Relaxed structures from a DFT study of the etch step *WO + *F → WOF(g) (the W is an adatom, and takes F from the terrace) on W(110) with 0.9 F per nm² on its terrace

They can include metastable forms and reference structures, such as a clean host or a free molecule. Learned potentials proposed many of the starting structures, and made any amorphous part.

A slab (1 F, 1 O and 65 W atoms), relaxed in r2SCAN+rVV10 with the first 32 atoms held:
67
Lattice="10.9511 0 0 -3.6504 10.3248 0 0 0 22.5" pbc="T T F"
W 0.913 1.291 6
W 3.65 1.291 6
W 6.388 1.291 6
W 9.126 1.291 6
W 0 3.872 6
W 2.738 3.872 6
W 5.475 3.872 6
W 8.213 3.872 6
W -0.913 6.453 6
W 1.825 6.453 6
W 4.563 6.453 6
W 7.301 6.453 6
W -1.825 9.034 6
W 0.913 9.034 6
W 3.65 9.034 6
W 6.388 9.034 6
W 0 0 8.235
W 2.738 0 8.235
W 5.476 0 8.235
W 8.213 0 8.235
W -0.913 2.581 8.235
W 1.825 2.581 8.235
W 4.563 2.581 8.235
W 7.301 2.581 8.235
W -1.825 5.162 8.235
W 0.913 5.162 8.235
W 3.65 5.162 8.235
W 6.388 5.162 8.235
W -2.738 7.744 8.235
W 0 7.744 8.235
W 2.738 7.744 8.235
W 5.475 7.744 8.235
W 3.672 9.054 10.444
W 0.908 1.286 10.478
W 3.644 1.291 10.475
W 6.383 1.296 10.483
W 9.134 1.284 10.485
W -0.02 3.845 10.458
W 2.73 3.864 10.466
W 5.466 3.88 10.472
W 8.213 3.871 10.493
W -0.916 6.452 10.487
W 1.812 6.466 10.469
W 4.564 6.464 10.474
W 7.309 6.452 10.476
W -1.806 9.02 10.493
W 0.921 9.038 10.485
W 6.402 9.031 10.476
W -0.006 0.017 12.635
W 2.74 0.001 12.64
W 5.47 0.009 12.634
W 7.252 2.55 12.617
W 1.851 2.586 12.645
W 4.548 2.606 12.644
W 6.365 5.142 12.639
W 0.945 5.165 12.611
W 5.499 7.723 12.644
W 8.221 7.718 12.64
W 4.561 10.311 12.616
W -0.883 2.574 12.685
W 3.641 5.176 12.691
W 9.078 5.15 12.681
W 2.77 7.777 12.658
W -0.014 7.764 12.863
F 9.557 3.848 14.309
W 1.79 6.481 14.588
O 0.299 7.513 14.831

A slab (1 F, 1 O and 65 W atoms), relaxed in r2SCAN+rVV10 with the first 32 atoms held:
67
Lattice="10.9511 0 0 -3.6504 10.3248 0 0 0 22.5" pbc="T T F"
W 0.913 1.291 6
W 3.65 1.291 6
W 6.388 1.291 6
W 9.126 1.291 6
W 0 3.872 6
W 2.738 3.872 6
W 5.475 3.872 6
W 8.213 3.872 6
W -0.913 6.453 6
W 1.825 6.453 6
W 4.563 6.453 6
W 7.301 6.453 6
W -1.825 9.034 6
W 0.913 9.034 6
W 3.65 9.034 6
W 6.388 9.034 6
W 0 0 8.235
W 2.738 0 8.235
W 5.476 0 8.235
W 8.213 0 8.235
W -0.913 2.581 8.235
W 1.825 2.581 8.235
W 4.563 2.581 8.235
W 7.301 2.581 8.235
W -1.825 5.162 8.235
W 0.913 5.162 8.235
W 3.65 5.162 8.235
W 6.388 5.162 8.235
W -2.738 7.744 8.235
W 0 7.744 8.235
W 2.738 7.744 8.235
W 5.475 7.744 8.235
W 0.873 1.264 10.458
W 3.651 1.277 10.461
W 6.377 1.306 10.482
W 9.121 1.299 10.502
W -0.004 3.874 10.501
W 2.743 3.87 10.454
W 5.476 3.886 10.481
W 8.22 3.865 10.49
W -0.907 6.449 10.482
W 1.827 6.464 10.48
W 4.573 6.48 10.451
W 7.31 6.452 10.476
W -1.828 9.028 10.477
W 0.912 9.035 10.476
W 3.643 9.049 10.487
W 6.391 9.031 10.486
W 2.76 -0.001 12.63
W 8.158 -0.001 12.62
W 1.867 2.525 12.566
W 9.07 5.192 12.636
W -0.012 7.708 12.646
W 5.45 7.735 12.605
W 8.191 7.766 12.644
W 5.464 0.011 12.651
W 7.302 2.581 12.655
W 6.38 5.143 12.654
W 0.869 5.176 12.731
W 3.641 5.18 12.653
W 2.705 7.751 12.655
W -3.612 10.305 12.664
W -0.92 2.626 12.799
W 4.557 2.583 12.761
O 0.711 3.534 14.025
F 10.326 1.125 14.305
W 2.859 3.728 14.466

A slab (1 F, 1 O and 65 W atoms), relaxed in r2SCAN+rVV10 with the first 32 atoms held:
67
Lattice="10.9511 0 0 -3.6504 10.3248 0 0 0 22.5" pbc="T T F"
W 0.913 1.291 6
W 3.65 1.291 6
W 6.388 1.291 6
W 9.126 1.291 6
W 0 3.872 6
W 2.738 3.872 6
W 5.475 3.872 6
W 8.213 3.872 6
W -0.913 6.453 6
W 1.825 6.453 6
W 4.563 6.453 6
W 7.301 6.453 6
W -1.825 9.034 6
W 0.913 9.034 6
W 3.65 9.034 6
W 6.388 9.034 6
W 0 0 8.235
W 2.738 0 8.235
W 5.476 0 8.235
W 8.213 0 8.235
W -0.913 2.581 8.235
W 1.825 2.581 8.235
W 4.563 2.581 8.235
W 7.301 2.581 8.235
W -1.825 5.162 8.235
W 0.913 5.162 8.235
W 3.65 5.162 8.235
W 6.388 5.162 8.235
W -2.738 7.744 8.235
W 0 7.744 8.235
W 2.738 7.744 8.235
W 5.475 7.744 8.235
W -0.02 3.85 10.448
W 3.673 9.056 10.44
W 0.916 1.282 10.476
W 3.647 1.295 10.476
W 6.384 1.297 10.483
W 9.133 1.286 10.482
W 2.726 3.869 10.475
W 5.466 3.877 10.483
W 8.209 3.867 10.478
W -0.914 6.449 10.514
W 1.813 6.463 10.465
W 4.564 6.465 10.465
W 7.31 6.454 10.495
W -1.808 9.019 10.503
W 0.924 9.042 10.471
W 6.407 9.03 10.474
W 2.747 0.018 12.64
W 5.479 0.02 12.622
W -0.915 2.596 12.62
W 1.84 2.57 12.647
W 7.305 2.575 12.636
W 6.318 5.129 12.619
W 5.496 7.708 12.636
W 2.771 7.762 12.647
W -3.634 10.303 12.636
W 4.567 10.314 12.616
W 4.559 2.593 12.651
W 0.912 5.129 12.654
W 9.138 5.121 12.693
W 3.622 5.181 12.695
W 8.167 7.749 12.707
W 0.056 7.821 12.835
F -2.223 6.423 14.285
W 1.759 6.491 14.588
O 0.293 7.578 14.797

A molecule (1 F, 1 O and 1 W atoms, net moment 3 μB), relaxed in r2SCAN+rVV10:
3
pbc="F F F"
W -0.073 -0.279 -0.258
O -1.609 0.425 -0.166
F 1.682 -0.145 0.424

A slab (1 F, 1 O and 65 W atoms), relaxed in r2SCAN+rVV10 with the first 32 atoms held:
67
Lattice="10.9511 0 0 -3.6504 10.3248 0 0 0 22.5" pbc="T T F"
W 0.913 1.291 6
W 3.65 1.291 6
W 6.388 1.291 6
W 9.126 1.291 6
W 0 3.872 6
W 2.738 3.872 6
W 5.475 3.872 6
W 8.213 3.872 6
W -0.913 6.453 6
W 1.825 6.453 6
W 4.563 6.453 6
W 7.301 6.453 6
W -1.825 9.034 6
W 0.913 9.034 6
W 3.65 9.034 6
W 6.388 9.034 6
W 0 0 8.235
W 2.738 0 8.235
W 5.476 0 8.235
W 8.213 0 8.235
W -0.913 2.581 8.235
W 1.825 2.581 8.235
W 4.563 2.581 8.235
W 7.301 2.581 8.235
W -1.825 5.162 8.235
W 0.913 5.162 8.235
W 3.65 5.162 8.235
W 6.388 5.162 8.235
W -2.738 7.744 8.235
W 0 7.744 8.235
W 2.738 7.744 8.235
W 5.475 7.744 8.235
W 2.719 3.854 10.446
W 6.399 9.058 10.445
W 0.911 1.292 10.483
W 3.655 1.286 10.481
W 6.392 1.288 10.474
W 9.121 1.296 10.475
W -0.007 3.875 10.475
W 5.469 3.87 10.483
W 8.195 3.885 10.49
W 1.831 6.448 10.484
W 4.58 6.441 10.48
W -0.909 6.45 10.474
W 7.3 6.46 10.483
W -1.819 9.032 10.481
W 0.919 9.029 10.48
W 3.657 9.031 10.483
W 2.739 -0.001 12.641
W 8.197 0.011 12.646
W -0.913 2.582 12.636
W 1.829 2.589 12.619
W 4.567 2.568 12.625
W 7.301 2.569 12.639
W -1.813 5.166 12.639
W 0.897 5.175 12.646
W -2.724 7.745 12.626
W 0.017 7.746 12.64
W 1.829 10.308 12.64
W 7.295 10.318 12.619
W 3.627 5.15 12.664
W 2.749 7.736 12.688
W 5.48 7.77 12.664
W 6.427 5.135 12.865
W 4.658 6.387 14.684
O 6.149 5.332 14.825
F 3.521 7.191 15.937

A slab (1 F, 1 O and 65 W atoms), relaxed in r2SCAN+rVV10 with the first 32 atoms held:
67
Lattice="10.9511 0 0 -3.6504 10.3248 0 0 0 22.5" pbc="T T F"
W 0.913 1.291 6
W 3.65 1.291 6
W 6.388 1.291 6
W 9.126 1.291 6
W 0 3.872 6
W 2.738 3.872 6
W 5.475 3.872 6
W 8.213 3.872 6
W -0.913 6.453 6
W 1.825 6.453 6
W 4.563 6.453 6
W 7.301 6.453 6
W -1.825 9.034 6
W 0.913 9.034 6
W 3.65 9.034 6
W 6.388 9.034 6
W 0 0 8.235
W 2.738 0 8.235
W 5.476 0 8.235
W 8.213 0 8.235
W -0.913 2.581 8.235
W 1.825 2.581 8.235
W 4.563 2.581 8.235
W 7.301 2.581 8.235
W -1.825 5.162 8.235
W 0.913 5.162 8.235
W 3.65 5.162 8.235
W 6.388 5.162 8.235
W -2.738 7.744 8.235
W 0 7.744 8.235
W 2.738 7.744 8.235
W 5.475 7.744 8.235
W 0.896 1.263 10.436
W 4.584 6.478 10.436
W 3.647 1.296 10.489
W 6.376 1.299 10.487
W 9.118 1.293 10.479
W 0 3.867 10.483
W 2.725 3.881 10.469
W 5.469 3.874 10.489
W 8.211 3.874 10.476
W -0.891 6.438 10.496
W 7.31 6.449 10.477
W 1.83 6.455 10.483
W -1.818 9.027 10.477
W 0.91 9.036 10.476
W 3.645 9.041 10.479
W 6.39 9.033 10.483
W 0.005 0.005 12.615
W 5.473 0.002 12.643
W 8.211 0.001 12.641
W 1.809 2.547 12.619
W 7.298 2.583 12.643
W 10.021 2.583 12.627
W 3.678 5.189 12.619
W 6.409 5.159 12.641
W 9.123 5.16 12.648
W -2.737 7.743 12.642
W 0.001 7.747 12.648
W 5.473 7.738 12.615
W 2.73 7.76 12.626
W -0.902 10.307 12.641
W 4.577 2.571 12.759
W 0.884 5.182 12.912
W 2.725 3.881 14.576
O 1.221 4.944 14.845
F 4.26 2.796 15.132

A slab (1 F, 1 O and 65 W atoms), relaxed in r2SCAN+rVV10 with the first 32 atoms held:
67
Lattice="10.9511 0 0 -3.6504 10.3248 0 0 0 22.5" pbc="T T F"
W 0.913 1.291 6
W 3.65 1.291 6
W 6.388 1.291 6
W 9.126 1.291 6
W 0 3.872 6
W 2.738 3.872 6
W 5.475 3.872 6
W 8.213 3.872 6
W -0.913 6.453 6
W 1.825 6.453 6
W 4.563 6.453 6
W 7.301 6.453 6
W -1.825 9.034 6
W 0.913 9.034 6
W 3.65 9.034 6
W 6.388 9.034 6
W 0 0 8.235
W 2.738 0 8.235
W 5.476 0 8.235
W 8.213 0 8.235
W -0.913 2.581 8.235
W 1.825 2.581 8.235
W 4.563 2.581 8.235
W 7.301 2.581 8.235
W -1.825 5.162 8.235
W 0.913 5.162 8.235
W 3.65 5.162 8.235
W 6.388 5.162 8.235
W -2.738 7.744 8.235
W 0 7.744 8.235
W 2.738 7.744 8.235
W 5.475 7.744 8.235
W 7.331 6.49 10.424
W 0.897 1.293 10.48
W 3.632 1.271 10.454
W 6.382 1.295 10.5
W 9.105 1.304 10.489
W -0.003 3.87 10.478
W 2.733 3.861 10.479
W 5.464 3.856 10.481
W 8.213 3.877 10.483
W 1.842 6.44 10.489
W -0.894 6.452 10.481
W 4.576 6.455 10.478
W -1.821 9.041 10.481
W 0.92 9.027 10.484
W 3.653 9.031 10.47
W 6.382 9.047 10.479
W 10.939 0.004 12.64
W 1.81 2.584 12.633
W 9.997 2.581 12.647
W -1.781 5.163 12.643
W 6.458 5.26 12.591
W -2.73 7.749 12.609
W 0 7.739 12.647
W -0.924 10.32 12.622
W 1.827 10.261 12.626
W 4.545 10.317 12.64
W 4.498 2.538 12.656
W 0.919 5.155 12.654
W 2.747 7.717 12.652
W 5.456 7.764 12.653
W 7.261 2.59 12.776
W 3.677 5.117 12.767
O 5.838 2.526 14.337
W 5.402 4.359 14.633
F 5.276 5.426 16.15
